Relaxed surfaces of InTiN2 (R-3m)

Miller indices refer to the conventional cell with roughly a = 3.1 Å, c = 15.4 Å. A slab's termination, or an adsorbate's site, needn't be the most stable one. Unless it was free, the lattice is the bulk crystal's, which may come from another functional.

A (01-18) slab (7 In, 14 N and 7 Ti atoms), relaxed in PBEsol with the first 12 atoms held:
28
Lattice="3.0954 0 0 0 8.9228 0 0 0 27.3304" pbc="T T F"
N 1.548 5.132 11.959
Ti 1.548 2.978 12.061
In 1.548 7.439 12.061
N 1.548 0.823 12.163
N 0 2.984 13.563
Ti 0 0.83 13.665
In 0 5.291 13.665
N 0 7.598 13.767
N 1.548 0.837 15.168
In 1.548 3.143 15.269
Ti 1.548 7.605 15.269
N 1.548 5.45 15.371
N 0 7.524 7.855
In 1.548 3.126 8.247
Ti 1.548 7.089 8.742
N 1.548 5.134 9.193
In 0 0.741 10.053
Ti 0 5.097 10.414
N 0 7.224 10.501
N 0 3.087 10.81
N 0 7.495 16.52
N 0 3.358 16.829
Ti 0 5.485 16.917
In 0 0.918 17.278
N 1.548 5.449 18.138
Ti 1.548 3.493 18.588
In 1.548 7.457 19.084
N 0 3.059 19.475
